Relaxed point defects in CuAlO2 (R-3m)

Each is one defect in a periodic cell, named by the atoms that it adds and removes. Nearby atoms may have rearranged, and its site needn't be the most stable one. Unless it was free, the lattice is the bulk crystal's, which may come from another functional.

One interstitial H atom (Al38Cu38HO76, charge +1), relaxed in r2SCAN:
153
Lattice="-9.9572 -7.3913 0 1.4225 -12.3188 0 -1.4225 -5.7488 11.2953" pbc="T T T"
Cu -7.113 -17.246 -0.001
Cu -8.528 -14.811 -0.001
Cu -5.655 -14.801 0
Cu -2.844 -14.78 -0.001
Cu -7.089 -12.306 -0.001
Cu -4.266 -12.317 -0.001
Cu -1.422 -12.321 -0.001
Cu 1.421 -12.315 0
Cu -5.69 -9.853 -0.001
Cu -2.845 -9.855 0
Cu 0.002 -9.857 -0.001
Cu -8.535 -9.815 0.001
Cu -7.109 -7.388 0
Cu -4.271 -7.39 0
Cu -1.457 -7.412 0
Cu -5.686 -4.932 0
Cu -2.848 -4.922 -0.001
Cu -0.026 -4.909 -0.001
Cu -1.425 -2.464 -0.001
O -8.535 -19.707 1.857
O -7.112 -17.241 1.856
O -4.265 -17.245 1.858
O -8.533 -14.786 1.859
O -5.69 -14.78 1.857
O -2.843 -14.782 1.857
O -7.109 -12.316 1.859
O -4.27 -12.319 1.856
O -1.422 -12.317 1.856
O -8.535 -9.855 1.858
O -5.693 -9.856 1.857
O -2.846 -9.854 1.858
O 0.001 -9.85 1.856
O -7.112 -7.389 1.858
O -4.267 -7.39 1.858
O -1.421 -7.389 1.857
O -2.841 -4.927 1.856
O -0.003 -4.924 1.859
O -1.419 -2.464 1.856
Al -8.535 -18.065 2.823
Al -5.687 -18.066 2.823
Al -7.106 -15.605 2.829
Al -4.263 -15.604 2.823
Al -8.534 -13.139 2.84
Al -5.684 -13.141 2.83
Al -2.843 -13.14 2.822
Al 0 -13.136 2.822
Al -9.957 -10.67 2.83
Al -7.111 -10.67 2.83
Al -4.268 -10.675 2.823
Al -1.424 -10.676 2.822
Al -8.534 -8.207 2.823
Al -5.69 -8.209 2.823
Al -2.848 -8.213 2.823
Al -0.004 -8.214 2.828
Al -4.268 -5.749 2.824
Al -1.427 -5.75 2.829
Al -2.844 -3.284 2.823
O -7.112 -18.883 3.78
O -8.534 -16.421 3.782
O -5.687 -16.423 3.781
O -2.841 -16.425 3.781
O -7.111 -13.96 3.781
O -4.264 -13.961 3.781
O -1.419 -13.96 3.779
O -8.534 -11.497 3.782
O -5.691 -11.497 3.783
O -2.846 -11.498 3.78
O 0 -11.493 3.781
O -9.957 -9.03 3.78
O -7.113 -9.031 3.782
O -4.27 -9.034 3.78
O -1.424 -9.033 3.78
O -5.689 -6.568 3.782
O -2.845 -6.57 3.782
O 0.001 -6.569 3.781
O -1.42 -4.106 3.783
Cu -8.533 -21.351 5.646
Cu -7.111 -18.885 5.645
Cu -4.267 -18.887 5.648
Cu -8.533 -16.424 5.647
Cu -5.685 -16.423 5.647
Cu -2.842 -16.426 5.647
Cu -9.958 -13.962 5.649
Cu -7.11 -13.961 5.649
Cu -4.264 -13.96 5.648
Cu -1.421 -13.962 5.645
Cu -5.689 -11.497 5.649
Cu -2.847 -11.497 5.645
Cu -0.001 -11.496 5.647
Cu -7.113 -9.03 5.648
Cu -4.27 -9.032 5.646
Cu -1.426 -9.034 5.646
Cu -2.846 -6.571 5.648
Cu -1.422 -4.108 5.648
Cu -8.535 -11.496 5.651
O -8.535 -21.352 7.512
O -9.957 -18.888 7.519
O -7.113 -18.887 7.512
O -4.269 -18.887 7.514
O -8.534 -16.427 7.512
O -5.687 -16.423 7.512
O -2.842 -16.424 7.514
O 0.001 -16.428 7.513
O -9.957 -13.964 7.515
O -7.111 -13.963 7.515
O -4.264 -13.96 7.514
O -1.42 -13.961 7.512
O -8.536 -11.498 7.516
O -5.689 -11.496 7.515
O -2.844 -11.496 7.512
O -7.114 -9.032 7.514
O -4.27 -9.032 7.512
O -1.423 -9.034 7.511
O -2.845 -6.572 7.514
Al -8.529 -19.713 8.462
Al -5.689 -19.71 8.471
Al -9.958 -17.24 8.462
Al -7.106 -17.243 8.463
Al -4.264 -17.245 8.472
Al -1.422 -17.248 8.472
Al -8.534 -14.782 8.472
Al -5.687 -14.781 8.472
Al -2.845 -14.783 8.471
Al 0.001 -14.789 8.463
Al -9.956 -12.322 8.473
Al -7.111 -12.319 8.473
Al -4.268 -12.319 8.472
Al -1.427 -12.322 8.462
Al -8.533 -9.856 8.472
Al -5.692 -9.854 8.472
Al -2.851 -9.851 8.462
Al -4.269 -7.39 8.471
Al -1.423 -7.391 8.472
O -8.536 -22.993 9.438
O -9.956 -20.539 9.435
O -7.114 -20.529 9.439
O -8.529 -18.064 9.436
O -5.692 -18.066 9.437
O -2.844 -18.068 9.438
O -9.957 -15.607 9.44
O -7.112 -15.607 9.437
O -4.265 -15.604 9.437
O -1.419 -15.602 9.437
O -8.534 -13.141 9.437
O -5.688 -13.14 9.437
O -2.841 -13.139 9.439
O -7.112 -10.676 9.438
O -4.264 -10.675 9.438
O -1.43 -10.672 9.435
O -5.69 -8.211 9.437
O -2.845 -8.216 9.437
O -1.423 -5.75 9.437
H -9.965 -18.89 11.281

One interstitial H atom (Al38Cu38HO76, charge -1), relaxed in r2SCAN:
153
Lattice="-9.9572 -7.3913 0 1.4225 -12.3188 0 -1.4225 -5.7488 11.2953" pbc="T T T"
Cu -8.526 -19.701 0.014
Cu -5.692 -14.779 0
Cu -2.844 -14.779 0.008
Cu -7.119 -12.318 0.001
Cu -4.281 -12.312 0.011
Cu -1.419 -12.32 0.009
Cu -8.536 -9.857 0.001
Cu 0.002 -9.854 0.001
Cu -2.847 -4.933 0.004
Cu 0.003 -4.928 -0.001
Cu -1.424 -2.46 0.009
O -4.266 -17.228 1.845
O -5.706 -9.861 1.845
O -2.831 -9.861 1.845
O -7.127 -7.399 1.845
O -4.267 -7.39 1.846
O -1.409 -7.4 1.845
O -8.538 -19.71 1.871
O -7.118 -17.242 1.86
O -8.532 -14.784 1.861
O -5.69 -14.777 1.861
O -2.844 -14.776 1.869
O -7.116 -12.319 1.862
O -4.268 -12.324 1.867
O -1.42 -12.32 1.869
O -8.541 -9.856 1.864
O 0.004 -9.857 1.864
O -2.845 -4.91 1.854
O 0.005 -4.924 1.86
O -1.422 -2.459 1.869
Al -8.535 -18.067 2.828
Al -5.691 -18.065 2.805
Al -7.111 -15.601 2.824
Al -4.268 -15.603 2.822
Al -8.535 -13.142 2.825
Al -5.694 -13.139 2.827
Al -2.844 -13.138 2.83
Al 0 -13.139 2.829
Al -9.957 -10.675 2.828
Al -7.113 -10.674 2.822
Al -4.268 -10.676 2.806
Al -1.424 -10.673 2.823
Al -8.533 -8.212 2.824
Al -5.689 -8.21 2.816
Al -2.847 -8.211 2.818
Al -0.001 -8.213 2.821
Al -4.268 -5.75 2.818
Al -1.419 -5.748 2.807
Al -2.845 -3.285 2.826
O -4.269 -9.067 3.727
O -5.72 -6.551 3.727
O -2.815 -6.552 3.728
O -7.115 -18.888 3.776
O -8.534 -16.423 3.784
O -5.692 -16.421 3.774
O -2.846 -16.425 3.783
O -7.114 -13.961 3.783
O -4.269 -13.961 3.784
O -1.421 -13.961 3.787
O -8.534 -11.498 3.784
O -5.693 -11.499 3.774
O -2.844 -11.499 3.776
O -0.002 -11.495 3.785
O -9.956 -9.032 3.786
O -7.11 -9.032 3.783
O -1.424 -9.031 3.783
O 0.004 -6.572 3.775
O -1.419 -4.103 3.777
Cu -8.535 -21.351 5.647
Cu -7.061 -18.882 5.647
Cu -4.292 -18.873 5.645
Cu -5.673 -16.478 5.645
Cu -8.535 -16.419 5.647
Cu -10.01 -13.956 5.647
Cu -7.113 -13.961 5.645
Cu -4.272 -13.964 5.647
Cu -1.422 -13.963 5.648
Cu -8.533 -11.496 5.647
Cu -5.656 -11.458 5.645
Cu -2.878 -11.456 5.647
Cu 0 -11.494 5.647
Cu -4.27 -9.065 5.645
H -4.265 -7.394 5.648
Cu -2.819 -6.552 5.646
Cu -1.439 -4.157 5.648
Cu -2.843 -16.443 5.652
Cu -7.095 -9.023 5.651
Cu -1.441 -9.025 5.652
O -8.534 -21.348 7.509
O -9.96 -18.888 7.509
O -7.118 -18.889 7.519
O -8.538 -16.425 7.511
O -5.694 -16.424 7.517
O -2.844 -16.43 7.52
O 0.003 -16.422 7.519
O -9.955 -13.96 7.519
O -7.114 -13.962 7.506
O -4.267 -13.965 7.509
O -1.42 -13.965 7.51
O -8.534 -11.496 7.51
O -5.691 -11.502 7.516
O -2.843 -11.503 7.518
O -7.11 -9.03 7.52
O -1.427 -9.032 7.521
O -4.298 -18.872 7.564
O -4.268 -9.07 7.564
O -2.814 -6.552 7.565
Al -8.537 -19.707 8.469
Al -5.691 -19.702 8.488
Al -4.274 -17.251 8.486
Al -9.961 -17.246 8.469
Al -7.116 -17.246 8.472
Al -1.416 -17.25 8.489
Al -8.536 -14.78 8.466
Al -5.693 -14.785 8.465
Al -2.844 -14.787 8.466
Al 0.004 -14.783 8.469
Al -9.956 -12.316 8.473
Al -7.11 -12.321 8.465
Al -4.267 -12.323 8.47
Al -1.423 -12.321 8.467
Al -8.534 -9.852 8.468
Al -5.685 -9.859 8.485
Al -2.852 -9.86 8.487
Al -4.268 -7.392 8.457
Al -1.423 -7.384 8.489
O -8.53 -22.989 9.433
O -9.958 -20.531 9.43
O -7.117 -20.531 9.434
O -8.543 -18.066 9.433
O -2.845 -18.063 9.449
O -9.954 -15.605 9.433
O -7.118 -15.601 9.426
O -4.269 -15.601 9.428
O -1.42 -15.6 9.434
O -8.53 -13.137 9.426
O -5.691 -13.147 9.426
O -2.843 -13.148 9.427
O -7.116 -10.679 9.427
O -1.421 -10.681 9.434
O -5.695 -8.215 9.447
O -2.841 -8.216 9.448
O -5.713 -18.054 9.456
O -4.268 -10.704 9.452
O -1.4 -5.736 9.457
Cu -8.533 -22.991 11.294
Cu -9.956 -20.531 11.294
Cu -7.126 -15.603 11.286
Cu -4.258 -15.605 11.286
Cu -2.837 -13.15 11.286
Cu -8.54 -13.145 11.286
Cu -5.691 -13.144 11.285
Cu -7.111 -10.666 11.286
